Relaxed structures: Fm-3m HgF2(110) on Fd-3m Si(110)

3 cells of HgF2(110) on 3 of Si(110), with [1-1-2] along [1-1-2]; the film is strained by −2.0% and −2.0% in the plane and +3.0% along its normal. The learned potential PET-MAD placed the film on the substrate, for up to three pairs of terminations. DFT then relaxed up to 6 Å on each side of the interface, with the rest of the substrate held and the rest of the film rigid, and the same atoms of each slab alone.

The interface (72 F, 6 H, 36 Hg and 72 Si atoms), relaxed in r2SCAN+rVV10:
186
Lattice="3.8403 5.431 0 -7.6806 5.431 0 0 0 60.48" pbc="T T F"
H 0.008 2.223 6.583
H -5.749 4.58 6.583
H -1.909 4.58 6.583
H 1.932 4.58 6.583
H -3.832 7.654 6.583
H 0.008 7.654 6.583
Si 0.008 1.355 7.799
Si -5.753 5.451 7.798
Si -1.913 5.451 7.798
Si 1.927 5.451 7.798
Si -3.832 6.786 7.799
Si 0.008 6.786 7.799
Si -3.835 2.723 9.699
Si 0.006 2.723 9.699
Si -5.754 4.077 9.697
Si -1.914 4.077 9.697
Si 1.927 4.077 9.697
Si -3.835 8.154 9.699
Si 0.004 1.359 11.611
Si -5.758 5.435 11.613
Si -1.918 5.435 11.613
Si 1.922 5.435 11.613
Si -3.836 6.79 11.611
Si 0.004 6.79 11.611
Si -3.84 2.716 13.526
Si 0 2.716 13.526
Si -5.76 4.073 13.526
Si -1.92 4.073 13.526
Si 1.92 4.073 13.526
Si -3.84 8.146 13.526
Si 0 1.358 15.446
Si -5.76 5.431 15.446
Si -1.92 5.431 15.446
Si 1.92 5.431 15.446
Si -3.84 6.789 15.446
Si 0 6.789 15.446
Si -3.84 2.716 17.366
Si 0 2.716 17.366
Si -5.76 4.073 17.366
Si -1.92 4.073 17.366
Si 1.92 4.073 17.366
Si -3.84 8.146 17.366
Si 0 1.358 19.286
Si -5.76 5.431 19.286
Si -1.92 5.431 19.286
Si 1.92 5.431 19.286
Si -3.84 6.789 19.286
Si 0 6.789 19.286
Si -3.84 2.716 21.207
Si 0 2.716 21.207
Si -5.76 4.073 21.207
Si -1.92 4.073 21.207
Si 1.92 4.073 21.207
Si -3.84 8.146 21.207
Si 0 1.358 23.127
Si -5.76 5.431 23.127
Si -1.92 5.431 23.127
Si 1.92 5.431 23.127
Si -3.84 6.789 23.127
Si 0 6.789 23.127
Si -3.825 2.717 25.023
Si -3.833 8.149 25.049
Si -1.906 9.486 25.015
Si 0.015 2.729 25.054
Si -1.913 4.082 25.077
Si 1.936 4.094 25.074
Si -5.74 5.412 26.912
Si -0.016 6.79 26.923
Si 0.045 1.371 26.975
Si -1.919 5.417 27.032
Si 1.945 5.469 27
Si -3.826 6.785 26.971
Si -3.856 2.732 28.811
Si 0.073 2.768 28.875
Si -1.907 4.007 28.937
Si -5.748 4.12 28.868
Si 1.976 4.13 28.942
Si -3.823 8.186 28.865
F -5.888 5.281 29.967
F -0.089 7.016 29.962
F 0.155 1.887 30.227
F -3.826 7.264 30.203
Hg 2.087 5.435 30.964
Hg -2.061 4.37 31.308
F -4.715 3.764 31.642
F -1.989 1.942 31.947
Hg -1.948 7.098 32.242
F 0.137 4.332 32.397
F -4.071 7.39 33.338
F -2.547 4.268 33.432
F 2.358 5.208 33.392
F -6.676 6.328 33.388
Hg -4.853 5.044 33.516
Hg 0.333 6.603 33.536
Hg 1.563 3.05 33.553
F -0.958 8.393 34.454
F -2.304 1.711 35.433
F 0.166 2.764 35.437
Hg -0.411 0.437 35.483
F -0.951 6.072 35.515
Hg -2.913 7.698 35.538
Hg -1.813 3.999 35.592
F -6.276 4.629 35.566
F -3.688 5.529 35.552
F -4.916 8.96 35.552
Hg 1.467 3.132 37.538
F -3.008 3.589 37.538
F -0.457 4.483 37.539
Hg -4.934 4.942 37.538
F 2.112 5.399 37.538
F -6.858 6.293 37.539
Hg 0.187 6.752 37.538
F -4.288 7.21 37.538
F -1.737 8.104 37.539
Hg -0.453 0.416 39.556
F -2.377 1.768 39.558
F 0.192 2.684 39.556
Hg -1.733 4.037 39.556
F -6.208 4.494 39.556
F -3.657 5.388 39.558
F -1.088 6.305 39.556
Hg -3.013 7.657 39.556
F -4.938 9.009 39.558
Hg 1.467 3.132 41.575
F -3.008 3.589 41.574
F -0.457 4.483 41.576
Hg -4.934 4.942 41.575
F 2.112 5.399 41.574
F -6.858 6.293 41.576
Hg 0.187 6.752 41.575
F -4.288 7.21 41.574
F -1.737 8.104 41.576
Hg -0.453 0.416 43.593
F -2.377 1.768 43.594
F 0.192 2.684 43.592
Hg -1.733 4.037 43.593
F -6.208 4.494 43.592
F -3.657 5.388 43.594
F -1.088 6.305 43.592
Hg -3.013 7.657 43.593
F -4.938 9.009 43.594
Hg 1.467 3.132 45.611
F -3.008 3.589 45.611
F -0.457 4.483 45.612
Hg -4.934 4.942 45.611
F 2.112 5.399 45.611
F -6.858 6.293 45.612
Hg 0.187 6.752 45.611
F -4.288 7.21 45.611
F -1.737 8.104 45.612
Hg -0.453 0.416 47.629
F -2.377 1.768 47.631
F 0.192 2.684 47.629
Hg -1.733 4.037 47.629
F -6.208 4.494 47.629
F -3.657 5.388 47.631
F -1.088 6.305 47.629
Hg -3.013 7.657 47.629
F -4.938 9.009 47.631
Hg 1.466 3.13 49.636
F -2.993 3.522 49.639
F -0.478 4.546 49.64
Hg -4.934 4.941 49.636
F 2.127 5.332 49.639
F -6.878 6.356 49.64
Hg 0.186 6.751 49.636
F -4.273 7.143 49.639
F -1.758 8.166 49.64
Hg -0.454 0.412 51.725
F 0.109 2.83 51.656
Hg -1.734 4.033 51.725
F -6.292 4.64 51.656
F -3.578 5.237 51.658
F -1.172 6.451 51.656
F 1.542 7.047 51.658
Hg -3.014 7.653 51.725
F -4.858 8.857 51.658
Hg 1.465 3.135 53.725
Hg -4.936 4.945 53.725
Hg 0.185 6.755 53.725
F 0.73 1.22 53.838
F -2.919 3.237 53.829
F -0.55 4.841 53.838
F 2.201 5.047 53.829
F -4.199 6.858 53.829
F -1.83 8.461 53.838

The strained slab of Fm-3m HgF2(110) alone (72 F and 36 Hg atoms), relaxed in r2SCAN+rVV10:
108
Lattice="3.8403 5.431 0 -7.6806 5.431 0 0 0 35.84" pbc="T T F"
F -2.387 2.175 6.717
F 0.373 2.369 6.705
F 2.727 3.989 6.701
F -3.669 5.793 6.707
F -0.911 5.988 6.717
F -2.194 9.602 6.708
Hg -0.368 0.461 6.821
Hg -1.651 4.081 6.824
Hg -2.932 7.701 6.817
Hg 1.556 3.171 8.805
Hg -4.849 4.988 8.8
Hg 0.268 6.79 8.81
F -3.006 3.784 8.857
F -0.299 4.361 8.855
F 2.124 5.595 8.857
F -6.704 6.187 8.854
F -4.269 7.409 8.852
F -1.581 7.995 8.855
Hg -0.363 0.452 10.88
F -2.314 1.881 10.856
F 0.303 2.649 10.856
Hg -1.649 4.076 10.877
F -6.083 4.462 10.854
F -3.603 5.514 10.86
F -0.978 6.268 10.862
Hg -2.926 7.706 10.879
F -4.884 9.125 10.858
Hg 1.556 3.176 12.873
F -2.919 3.634 12.873
F -0.368 4.528 12.875
Hg -4.844 4.986 12.873
F 2.202 5.444 12.873
F -6.768 6.338 12.875
Hg 0.276 6.797 12.873
F -4.199 7.254 12.873
F -1.648 8.148 12.875
Hg -0.364 0.461 14.892
F -2.288 1.812 14.893
F 0.281 2.728 14.891
Hg -1.644 4.081 14.892
F -6.119 4.539 14.891
F -3.568 5.433 14.893
F -0.999 6.349 14.891
Hg -2.924 7.702 14.892
F -4.848 9.053 14.893
Hg 1.556 3.176 16.91
F -2.919 3.634 16.909
F -0.368 4.528 16.911
Hg -4.844 4.986 16.91
F 2.202 5.444 16.909
F -6.768 6.338 16.911
Hg 0.276 6.797 16.91
F -4.199 7.254 16.909
F -1.648 8.148 16.911
Hg -0.364 0.461 18.928
F -2.288 1.812 18.929
F 0.281 2.728 18.928
Hg -1.644 4.081 18.928
F -6.119 4.539 18.928
F -3.568 5.433 18.929
F -0.999 6.349 18.928
Hg -2.924 7.702 18.928
F -4.848 9.053 18.929
Hg 1.556 3.176 20.947
F -2.919 3.634 20.946
F -0.368 4.528 20.948
Hg -4.844 4.986 20.947
F 2.202 5.444 20.946
F -6.768 6.338 20.948
Hg 0.276 6.797 20.947
F -4.199 7.254 20.946
F -1.648 8.148 20.948
Hg -0.364 0.461 22.965
F -2.288 1.812 22.966
F 0.281 2.728 22.964
Hg -1.644 4.081 22.965
F -6.119 4.539 22.964
F -3.568 5.433 22.966
F -0.999 6.349 22.964
Hg -2.924 7.702 22.965
F -4.848 9.053 22.966
Hg 1.556 3.175 24.971
F -2.904 3.567 24.974
F -0.388 4.59 24.975
Hg -4.845 4.985 24.971
F 2.217 5.377 24.974
F -6.789 6.401 24.975
Hg 0.276 6.795 24.971
F -4.184 7.187 24.974
F -1.668 8.211 24.975
F -2.208 1.661 26.993
F 0.198 2.875 26.991
F -6.203 4.685 26.991
F -3.489 5.281 26.993
F -1.082 6.495 26.991
F -4.769 8.902 26.993
Hg -0.364 0.457 27.06
Hg -1.644 4.077 27.06
Hg -2.924 7.698 27.06
Hg 1.554 3.179 29.061
Hg -4.846 4.989 29.061
Hg 0.274 6.8 29.061
F 0.819 1.264 29.173
F -2.83 3.281 29.164
F -0.461 4.885 29.173
F 2.291 5.092 29.164
F -4.11 6.902 29.164
F -1.741 8.506 29.173
